Relaxed structures: Sc5Ir6Sn

One point defect at a time was put into Sc5Ir6Sn: Ir-on-Sc antisite (site 2 of 3); B interstitial. The perfect cell has 24 atoms. Its lattice was held, and the atoms relaxed.

A neutral Ir-on-Sc antisite (site 2 of 3) in Sc5Ir6Sn (C2/m), 24-atom cell, relaxed in r2SCAN:
24
Lattice="-2.2251 3.3479 6.6824 2.2251 -3.3479 6.6824 4.4502 6.6959 0" pbc="T T T"
Sc 0 0 0.035
Ir 0.005 1.817 2.228
Sc 2.225 3.348 2.178
Ir 4.445 4.879 2.228
Ir 0 0 4.185
Ir 2.192 1.698 4.481
Sc 0.002 3.346 4.466
Sc 4.448 3.35 4.466
Ir 2.258 4.998 4.481
Sn 2.213 0.026 6.648
Ir -0.006 1.633 6.608
Ir 4.456 5.063 6.608
Sn 2.237 6.67 6.648
Ir 4.455 1.72 6.701
Ir -0.004 4.976 6.701
Sc 2.225 3.348 6.752
Sc 0 0 8.866
Ir 2.234 1.714 8.94
Ir 2.216 4.982 8.94
Sc -0.133 3.331 9.013
Sc 4.584 3.365 9.013
Ir -0.03 1.65 11.166
Sc 2.225 3.348 11.175
Ir 4.481 5.046 11.166

A neutral Ir-on-Sc antisite (site 2 of 3) in Sc5Ir6Sn (C2/m), 24-atom cell, relaxed in PBEsol:
24
Lattice="-2.2083 3.3349 6.6302 2.2083 -3.3349 6.6302 4.4167 6.6698 0" pbc="T T T"
Sc 0 0 0.039
Ir 0.005 1.8 2.21
Sc 2.208 3.335 2.158
Ir 4.412 4.869 2.21
Ir 0 0 4.172
Ir 2.172 1.699 4.441
Sc 0.002 3.338 4.428
Sc 4.415 3.332 4.428
Ir 2.245 4.971 4.441
Ir -0.007 1.631 6.55
Ir 4.423 5.039 6.55
Sn 2.201 0.027 6.595
Ir 4.422 1.722 6.649
Ir -0.005 4.948 6.649
Sn 2.216 6.643 6.595
Sc 2.208 3.335 6.703
Sc 0 0 8.793
Ir 2.217 1.708 8.876
Sc -0.13 3.318 8.945
Sc 4.547 3.352 8.945
Ir 2.2 4.962 8.876
Ir -0.034 1.638 11.074
Sc 2.208 3.335 11.091
Ir 4.45 5.032 11.074

A neutral B interstitial in Sc5Ir6Sn (C2/m), 24-atom cell, relaxed in r2SCAN:
25
Lattice="-2.2251 3.3479 6.6824 2.2251 -3.3479 6.6824 4.4502 6.6959 0" pbc="T T T"
Sc 2.2 3.387 2.193
Ir -0.041 1.65 2.297
Ir 4.366 5.058 2.308
Ir 2.397 1.756 4.304
Sc -0.083 3.385 4.447
Sc 4.476 3.408 4.474
Ir 2.187 4.983 4.487
Sc 4.352 6.642 4.512
B 1.098 1.663 5.647
Ir 4.39 1.728 6.685
Sc 6.572 3.38 6.737
Ir -0.024 4.939 6.722
Ir 4.412 5.026 6.731
Sn 2.117 6.658 6.735
Sn 2.254 -0.104 6.772
Sc 2.233 3.431 6.755
Ir -0.303 1.696 6.887
Ir 2.156 1.671 8.945
Ir 2.217 5.009 8.948
Sc -0.043 3.347 8.978
Sc 4.393 3.345 8.975
Sc 4.39 6.665 8.95
Ir -0.017 1.696 11.171
Sc 2.222 3.327 11.207
Ir 4.383 5.019 11.191

A neutral B interstitial in Sc5Ir6Sn (C2/m), 24-atom cell, relaxed in PBEsol:
25
Lattice="-2.2083 3.3349 6.6302 2.2083 -3.3349 6.6302 4.4167 6.6698 0" pbc="T T T"
Sc 2.183 3.377 2.167
Ir -0.038 1.64 2.285
Ir 4.331 5.045 2.293
Ir 2.392 1.758 4.256
Sc -0.078 3.367 4.412
Sc 4.446 3.4 4.435
Ir 2.171 4.958 4.448
Sc 4.324 6.62 4.486
B 1.09 1.659 5.599
Ir 4.357 1.732 6.63
Sn 2.232 -0.097 6.716
Sc 2.21 3.41 6.7
Sc 6.521 3.372 6.685
Ir -0.027 4.908 6.671
Ir 4.375 4.996 6.679
Sn 2.098 6.628 6.682
Ir -0.31 1.698 6.844
Ir 2.137 1.669 8.878
Sc -0.043 3.334 8.914
Sc 4.36 3.331 8.909
Ir 2.204 4.984 8.88
Sc 4.359 6.636 8.877
Ir -0.015 1.683 11.08
Sc 2.206 3.31 11.124
Ir 4.352 5.003 11.103
